Relaxed crystal structures

Ag2SiTe2Se (Imm2), relaxed in r2SCAN+rVV10:
{"group": "Imm2", "cell": {"a": 4.14, "b": 12.783, "c": 6.309}, "sites": [["Ag", "4d", 0, 0.3512, 0], ["Si", "2a", 0, 0, 0.0019], ["Te", "4d", 0, 0.1617, 0.783], ["Se", "2b", 0, 0.5, 0.7114]]}
